Relaxed structures from a DFT study of BMe3 adsorbed on bare NiSi(010), in the setting Pnma, whose b is the shortest axis

They can include metastable forms and reference structures, such as a clean host or a free molecule. Learned potentials proposed many of the starting structures, and made any amorphous part.

A slab (BC3H9Ni40Si40), relaxed in r2SCAN+rVV10 with the first 32 atoms held:
93
Lattice="10.1792 0 0 0 11.0949 0 0 0 28" pbc="T T F"
Si 4.181 0.468 5
Si 9.271 0.468 5
Si 1.636 2.305 5
Si 6.726 2.305 5
Ni 5.048 3.819 5
Ni 10.138 3.819 5
Ni 2.503 4.502 5
Ni 7.593 4.502 5
Si 4.181 6.016 5
Si 9.271 6.016 5
Si 1.636 7.853 5
Si 6.726 7.853 5
Ni 5.048 9.367 5
Ni 10.138 9.367 5
Ni 2.503 10.049 5
Ni 7.593 10.049 5
Ni 2.586 1.046 6.674
Ni 7.676 1.046 6.674
Ni 0.041 1.728 6.674
Ni 5.131 1.728 6.674
Si 3.453 3.242 6.674
Si 8.543 3.242 6.674
Si 0.908 5.079 6.674
Si 5.998 5.079 6.674
Ni 2.586 6.593 6.674
Ni 7.676 6.593 6.674
Ni 0.041 7.276 6.674
Ni 5.131 7.276 6.674
Si 3.453 8.79 6.674
Si 8.543 8.79 6.674
Si 0.908 10.627 6.674
Si 5.998 10.627 6.674
Si 4.165 5.846 8.202
Si 9.27 5.853 8.197
Si 1.64 8.012 8.197
Si 6.729 8.021 8.196
Ni 10.105 9.457 8.332
Si 4.17 0.562 8.416
Si 9.264 0.564 8.422
Si 1.613 2.201 8.405
Si 6.72 2.212 8.42
Ni 5.029 3.725 8.378
Ni 10.119 3.727 8.369
Ni 2.455 4.386 8.406
Ni 7.569 4.407 8.368
Ni 5.018 9.464 8.357
Ni 2.484 10.139 8.38
Ni 7.574 10.147 8.365
Ni 2.563 6.596 9.65
Ni 7.681 6.628 9.637
Ni 0.035 7.269 9.621
Ni 5.13 7.257 9.626
Si 5.981 5.168 9.909
Si 3.428 8.699 9.913
Si 8.529 8.742 9.921
Si 0.815 5.154 9.97
Ni 2.536 1.075 10.204
Ni 7.65 1.11 10.236
Ni 5.092 1.682 10.226
Si 3.475 3.299 10.2
Si 8.657 3.349 10.2
Si 0.905 10.534 10.159
Si 6.057 10.555 10.17
Ni 0.006 1.656 10.253
Ni 2.421 4.923 11.538
Ni 7.581 4.934 11.492
Ni 5.02 8.932 11.511
Si 4.145 0.008 11.597
Si 1.554 2.718 11.608
Si 6.683 2.759 11.582
Ni 4.984 4.181 11.591
Si 4.256 6.402 11.566
Si 9.316 6.514 11.579
Si 1.746 7.495 11.589
Si 6.821 7.481 11.59
Ni 10.098 8.923 11.554
Ni 2.431 9.708 11.577
Ni 7.535 9.7 11.623
Si 9.233 0.042 11.694
Ni 10.091 4.271 11.841
H 1.489 1.149 13.308
H 9.062 3.912 13.269
H 3.059 1.999 13.497
B 1.298 3.703 13.524
C 1.977 2.082 13.621
C 9.923 3.665 13.968
H 3.322 4.596 14.116
H 9.638 2.661 14.291
H 1.964 5.7 14.336
C 2.262 4.651 14.375
H 1.783 2.114 14.698
H 9.76 4.382 14.775
H 2.179 4.337 15.427

A slab (BC3H9Ni40Si40), relaxed in r2SCAN+rVV10 with the first 32 atoms held:
93
Lattice="10.1792 0 0 0 11.0949 0 0 0 28" pbc="T T F"
Si 4.181 0.468 5
Si 9.271 0.468 5
Si 1.636 2.305 5
Si 6.726 2.305 5
Ni 5.048 3.819 5
Ni 10.138 3.819 5
Ni 2.503 4.502 5
Ni 7.593 4.502 5
Si 4.181 6.016 5
Si 9.271 6.016 5
Si 1.636 7.853 5
Si 6.726 7.853 5
Ni 5.048 9.367 5
Ni 10.138 9.367 5
Ni 2.503 10.049 5
Ni 7.593 10.049 5
Ni 2.586 1.046 6.674
Ni 7.676 1.046 6.674
Ni 0.041 1.728 6.674
Ni 5.131 1.728 6.674
Si 3.453 3.242 6.674
Si 8.543 3.242 6.674
Si 0.908 5.079 6.674
Si 5.998 5.079 6.674
Ni 2.586 6.593 6.674
Ni 7.676 6.593 6.674
Ni 0.041 7.276 6.674
Ni 5.131 7.276 6.674
Si 3.453 8.79 6.674
Si 8.543 8.79 6.674
Si 0.908 10.627 6.674
Si 5.998 10.627 6.674
Si 4.165 5.846 8.202
Si 9.27 5.853 8.197
Si 1.64 8.012 8.196
Si 6.729 8.02 8.196
Ni 10.105 9.457 8.332
Si 4.17 0.562 8.416
Si 9.264 0.564 8.422
Si 1.613 2.201 8.405
Si 6.72 2.212 8.42
Ni 5.029 3.725 8.378
Ni 10.12 3.727 8.369
Ni 2.455 4.386 8.406
Ni 7.569 4.407 8.368
Ni 5.018 9.464 8.357
Ni 2.484 10.14 8.38
Ni 7.574 10.147 8.365
Ni 2.563 6.596 9.649
Ni 7.681 6.628 9.637
Ni 0.035 7.269 9.621
Ni 5.13 7.256 9.627
Si 5.981 5.168 9.909
Si 3.428 8.699 9.913
Si 8.529 8.742 9.921
Si 0.815 5.155 9.97
Ni 2.536 1.075 10.204
Ni 7.65 1.109 10.236
Ni 5.092 1.682 10.226
Si 3.476 3.299 10.2
Si 8.656 3.349 10.199
Si 0.905 10.534 10.159
Si 6.057 10.555 10.17
Ni 0.006 1.655 10.252
Ni 2.423 4.924 11.535
Ni 7.581 4.934 11.493
Ni 5.02 8.932 11.511
Si 4.145 0.008 11.597
Si 1.553 2.72 11.605
Si 6.683 2.759 11.582
Ni 4.984 4.181 11.592
Si 4.256 6.403 11.568
Si 9.317 6.514 11.58
Si 1.747 7.495 11.588
Si 6.822 7.481 11.591
Ni 10.098 8.923 11.554
Ni 2.431 9.708 11.577
Ni 7.535 9.7 11.623
Si 9.233 0.042 11.694
Ni 10.09 4.27 11.842
H 1.499 1.148 13.305
H 9.05 3.923 13.266
H 3.06 2.012 13.502
B 1.281 3.688 13.531
C 1.978 2.082 13.627
C 9.902 3.629 13.958
H 3.286 4.625 14.121
H 9.607 2.612 14.228
H 1.903 5.698 14.342
C 2.225 4.656 14.381
H 1.784 2.102 14.705
H 9.735 4.308 14.796
H 2.151 4.34 15.433

A slab (BC3H9Ni40Si40), relaxed in r2SCAN+rVV10 with the first 32 atoms held:
93
Lattice="10.1792 0 0 0 11.0949 0 0 0 28" pbc="T T F"
Si 4.181 0.468 5
Si 9.271 0.468 5
Si 1.636 2.305 5
Si 6.726 2.305 5
Ni 5.048 3.819 5
Ni 10.138 3.819 5
Ni 2.503 4.502 5
Ni 7.593 4.502 5
Si 4.181 6.016 5
Si 9.271 6.016 5
Si 1.636 7.853 5
Si 6.726 7.853 5
Ni 5.048 9.367 5
Ni 10.138 9.367 5
Ni 2.503 10.049 5
Ni 7.593 10.049 5
Ni 2.586 1.046 6.674
Ni 7.676 1.046 6.674
Ni 0.041 1.728 6.674
Ni 5.131 1.728 6.674
Si 3.453 3.242 6.674
Si 8.543 3.242 6.674
Si 0.908 5.079 6.674
Si 5.998 5.079 6.674
Ni 2.586 6.593 6.674
Ni 7.676 6.593 6.674
Ni 0.041 7.276 6.674
Ni 5.131 7.276 6.674
Si 3.453 8.79 6.674
Si 8.543 8.79 6.674
Si 0.908 10.627 6.674
Si 5.998 10.627 6.674
Si 4.184 5.847 8.196
Si 9.275 5.857 8.197
Si 1.619 8.023 8.202
Si 6.726 8.016 8.196
Ni 7.561 4.411 8.333
Si 4.175 0.562 8.419
Si 9.247 0.573 8.405
Si 1.626 2.211 8.416
Si 6.721 2.208 8.424
Ni 5.03 3.721 8.365
Ni 10.118 3.729 8.379
Ni 2.473 4.404 8.357
Ni 5.024 9.462 8.368
Ni 10.09 9.484 8.407
Ni 2.483 10.143 8.379
Ni 7.575 10.142 8.367
Ni 2.585 6.612 9.624
Ni 7.67 6.6 9.621
Ni 5.136 7.241 9.635
Ni 0.019 7.273 9.652
Si 5.985 5.127 9.92
Si 0.883 5.17 9.913
Si 3.437 8.701 9.909
Si 8.452 8.715 9.965
Ni 2.547 1.092 10.228
Ni 5.106 1.664 10.235
Ni 10.172 1.701 10.203
Si 3.512 3.314 10.169
Si 8.54 3.334 10.16
Si 6.113 10.518 10.201
Si 0.928 10.571 10.2
Ni 7.641 1.116 10.257
Ni 2.475 4.938 11.511
Ni 5.037 8.934 11.493
Ni 10.051 8.949 11.543
Si 4.14 0.014 11.583
Si 9.194 0.063 11.618
Si 1.602 2.767 11.598
Ni 4.99 4.17 11.622
Ni 10.066 4.162 11.578
Ni 7.553 4.946 11.554
Si 4.276 6.389 11.59
Si 9.38 6.374 11.591
Si 6.771 7.356 11.578
Si 1.709 7.467 11.562
Ni 2.438 9.689 11.59
Si 6.687 2.732 11.693
Ni 7.551 9.598 11.831
H 9.092 1.62 13.319
H 6.558 9.995 13.286
H 0.512 0.818 13.476
B 8.983 10.121 13.502
C 9.613 0.695 13.599
C 7.439 10.107 13.99
H 0.873 9.345 14.107
H 9.759 8.167 14.322
C 9.996 9.232 14.362
H 7.192 11.065 14.456
H 9.424 0.617 14.673
H 7.282 9.296 14.703
H 9.889 9.54 15.413

A slab (BC3H9Ni40Si40), relaxed in r2SCAN+rVV10 with the first 32 atoms held:
93
Lattice="10.1792 0 0 0 11.0949 0 0 0 28" pbc="T T F"
Si 4.181 0.468 5
Si 9.271 0.468 5
Si 1.636 2.305 5
Si 6.726 2.305 5
Ni 5.048 3.819 5
Ni 10.138 3.819 5
Ni 2.503 4.502 5
Ni 7.593 4.502 5
Si 4.181 6.016 5
Si 9.271 6.016 5
Si 1.636 7.853 5
Si 6.726 7.853 5
Ni 5.048 9.367 5
Ni 10.138 9.367 5
Ni 2.503 10.049 5
Ni 7.593 10.049 5
Ni 2.586 1.046 6.674
Ni 7.676 1.046 6.674
Ni 0.041 1.728 6.674
Ni 5.131 1.728 6.674
Si 3.453 3.242 6.674
Si 8.543 3.242 6.674
Si 0.908 5.079 6.674
Si 5.998 5.079 6.674
Ni 2.586 6.593 6.674
Ni 7.676 6.593 6.674
Ni 0.041 7.276 6.674
Ni 5.131 7.276 6.674
Si 3.453 8.79 6.674
Si 8.543 8.79 6.674
Si 0.908 10.627 6.674
Si 5.998 10.627 6.674
Si 4.175 5.847 8.197
Si 9.271 5.838 8.194
Si 1.635 8.026 8.188
Si 6.724 8.02 8.193
Si 4.17 0.571 8.417
Si 9.261 0.57 8.422
Si 1.622 2.212 8.419
Si 6.711 2.209 8.419
Ni 5.023 3.724 8.39
Ni 10.118 3.722 8.355
Ni 2.46 4.402 8.355
Ni 7.564 4.395 8.379
Ni 5.015 9.468 8.356
Ni 10.106 9.468 8.361
Ni 2.488 10.145 8.366
Ni 7.575 10.147 8.377
Ni 2.568 6.615 9.607
Ni 7.675 6.609 9.622
Ni 0.04 7.246 9.612
Ni 5.125 7.265 9.624
Si 5.966 5.171 9.915
Si 3.416 8.706 9.921
Si 8.515 8.698 9.907
Si 0.873 5.125 9.95
Ni 2.557 1.089 10.209
Ni 7.636 1.108 10.234
Ni 0.025 1.674 10.228
Ni 5.078 1.685 10.241
Si 3.423 3.313 10.19
Si 8.666 3.348 10.216
Si 0.969 10.546 10.172
Si 6.037 10.559 10.166
Ni 2.474 4.977 11.517
Ni 7.56 4.956 11.509
Ni 5.019 8.932 11.509
Ni 10.102 8.919 11.495
Si 4.123 0 11.598
Si 9.227 0.01 11.565
Si 6.675 2.793 11.552
Ni 4.957 4.185 11.588
Si 4.276 6.425 11.585
Si 9.359 6.443 11.581
Si 1.719 7.425 11.586
Si 6.816 7.449 11.593
Ni 2.428 9.657 11.634
Ni 7.524 9.677 11.602
Ni 10.101 4.228 11.721
Si 1.625 2.672 11.764
H 10.159 0.709 13.623
H 9.643 3.506 13.615
H 1.64 0.113 13.8
B 1.494 2.394 13.923
C 0.95 0.902 14.125
H 3.724 1.948 14.116
C 0.391 3.551 14.236
H 3.355 3.675 14.245
H 0.791 4.569 14.195
C 2.98 2.67 14.473
H 0.742 0.73 15.191
H 10.169 3.411 15.251
H 2.966 2.578 15.569

A slab (BC3H9Ni40Si40), relaxed in rev-vdW-DF2 with the first 32 atoms held:
93
Lattice="10.2708 0 0 0 11.1947 0 0 0 28.252" pbc="T T F"
Si 4.219 0.472 5.045
Si 9.354 0.472 5.045
Si 1.651 2.326 5.045
Si 6.787 2.326 5.045
Ni 5.093 3.853 5.045
Ni 10.229 3.853 5.045
Ni 2.526 4.543 5.045
Ni 7.661 4.543 5.045
Si 4.219 6.07 5.045
Si 9.354 6.07 5.045
Si 1.651 7.924 5.045
Si 6.787 7.924 5.045
Ni 5.093 9.451 5.045
Ni 10.229 9.451 5.045
Ni 2.526 10.139 5.045
Ni 7.661 10.139 5.045
Ni 2.609 1.055 6.734
Ni 7.745 1.055 6.734
Ni 0.041 1.744 6.734
Ni 5.177 1.744 6.734
Si 3.484 3.271 6.734
Si 8.62 3.271 6.734
Si 0.916 5.125 6.734
Si 6.052 5.125 6.734
Ni 2.609 6.652 6.734
Ni 7.745 6.652 6.734
Ni 0.041 7.341 6.734
Ni 5.177 7.341 6.734
Si 3.484 8.869 6.734
Si 8.62 8.869 6.734
Si 0.916 10.723 6.734
Si 6.052 10.723 6.734
Si 4.194 5.923 8.292
Si 9.341 5.925 8.283
Si 1.646 8.065 8.283
Si 6.777 8.068 8.284
Ni 5.075 3.771 8.434
Ni 10.208 3.773 8.443
Ni 7.639 4.45 8.439
Ni 5.064 9.542 8.426
Ni 10.197 9.535 8.401
Ni 2.504 10.221 8.446
Ni 7.637 10.224 8.431
Si 4.192 0.563 8.483
Si 9.327 0.56 8.482
Si 1.615 2.228 8.471
Si 6.77 2.236 8.488
Ni 2.478 4.435 8.475
Ni 0.032 7.331 9.737
Ni 2.584 6.666 9.773
Ni 7.746 6.691 9.765
Ni 5.176 7.316 9.762
Si 6.043 5.199 9.996
Si 3.472 8.792 9.999
Si 8.615 8.83 10.003
Si 0.828 5.195 10.07
Si 0.919 10.627 10.233
Si 6.104 10.657 10.241
Ni 2.555 1.09 10.284
Ni 7.719 1.114 10.309
Ni -0.001 1.665 10.306
Ni 5.144 1.697 10.291
Si 3.544 3.331 10.256
Si 8.731 3.373 10.277
Si 1.561 2.761 11.628
Ni 2.482 4.92 11.604
Ni 7.644 4.935 11.599
Ni 5.064 9.07 11.619
Si 4.181 0.064 11.712
Si 6.746 2.739 11.703
Ni 5.045 4.19 11.698
Si 4.309 6.413 11.711
Si 9.399 6.531 11.701
Si 1.776 7.619 11.713
Si 6.88 7.605 11.715
Ni 10.189 9.031 11.657
Ni 2.464 9.834 11.67
Ni 7.607 9.823 11.707
Si 9.319 0.068 11.787
Ni 10.174 4.272 11.957
H 9.072 3.974 13.379
H 1.455 1.148 13.53
H 2.998 2.042 13.779
B 1.163 3.534 13.791
C 1.91 2.063 13.952
C 9.845 3.444 14.036
H 9.473 2.408 14.066
H 3.033 4.776 14.262
H 1.517 5.694 14.436
C 1.969 4.696 14.537
H 1.774 1.952 15.049
H 9.632 3.953 14.992
H 1.952 4.447 15.618

A slab (BC3H9Ni40Si40), relaxed in vdW-DF2 with the first 32 atoms held:
93
Lattice="10.5823 0 0 0 11.5342 0 0 0 29.1088" pbc="T T F"
Si 4.347 0.486 5.198
Si 9.638 0.486 5.198
Si 1.701 2.396 5.198
Si 6.992 2.396 5.198
Ni 5.248 3.97 5.198
Ni 10.54 3.97 5.198
Ni 2.602 4.68 5.198
Ni 7.894 4.68 5.198
Si 4.347 6.254 5.198
Si 9.638 6.254 5.198
Si 1.701 8.164 5.198
Si 6.992 8.164 5.198
Ni 5.248 9.738 5.198
Ni 10.54 9.738 5.198
Ni 2.602 10.447 5.198
Ni 7.894 10.447 5.198
Ni 2.688 1.087 6.938
Ni 7.98 1.087 6.938
Ni 0.043 1.796 6.938
Ni 5.334 1.796 6.938
Si 3.59 3.37 6.938
Si 8.881 3.37 6.938
Si 0.944 5.28 6.938
Si 6.236 5.28 6.938
Ni 2.688 6.854 6.938
Ni 7.98 6.854 6.938
Ni 0.043 7.564 6.938
Ni 5.334 7.564 6.938
Si 3.59 9.138 6.938
Si 8.881 9.138 6.938
Si 0.944 11.048 6.938
Si 6.236 11.048 6.938
Si 4.313 0.464 8.645
Si 9.599 0.464 8.646
Si 1.662 2.419 8.644
Si 6.956 2.417 8.646
Si 4.309 6.233 8.646
Si 9.6 6.234 8.647
Si 1.665 8.185 8.647
Si 6.955 8.185 8.645
Ni 5.252 4 8.662
Ni 10.541 4.002 8.667
Ni 2.606 4.65 8.667
Ni 7.896 4.651 8.664
Ni 5.25 9.767 8.664
Ni 10.541 9.767 8.665
Ni 2.606 10.418 8.664
Ni 7.895 10.417 8.665
Ni 2.656 1.135 10.366
Ni 7.943 1.138 10.38
Ni 0.003 1.743 10.377
Ni 5.303 1.741 10.379
Si 3.622 3.325 10.393
Si 8.895 3.326 10.396
Si 0.963 5.33 10.396
Si 6.256 5.322 10.398
Ni 2.654 6.91 10.383
Ni 7.942 6.907 10.377
Ni 0.006 7.516 10.379
Ni 5.299 7.511 10.376
Si 3.614 9.099 10.399
Si 8.9 9.098 10.4
Si 0.965 11.088 10.397
Si 6.257 11.087 10.4
Ni 5.227 3.995 11.931
Ni 10.515 3.994 11.915
Ni 2.583 4.656 11.911
Ni 7.868 4.653 11.928
Ni 5.226 9.763 11.932
Ni 10.516 9.765 11.93
Ni 2.582 10.428 11.928
Ni 7.87 10.421 11.933
Si 1.685 2.515 12.033
Si 4.333 0.372 12.073
Si 9.619 0.369 12.071
Si 6.975 2.511 12.078
Si 4.333 6.137 12.069
Si 9.614 6.137 12.063
Si 1.685 8.29 12.065
Si 6.974 8.28 12.07
H 10.046 3.311 14.765
H 2.183 6.069 15.044
H 0.412 6.167 15.223
H 3.449 3.734 15.328
H 2.459 2.253 15.357
C 1.322 5.696 15.609
B 1.246 4.121 15.704
C 2.569 3.26 15.774
C 10.42 3.412 15.798
H 10.441 2.402 16.217
H 9.664 4.006 16.321
H 1.449 6.076 16.636
H 2.799 3.112 16.842
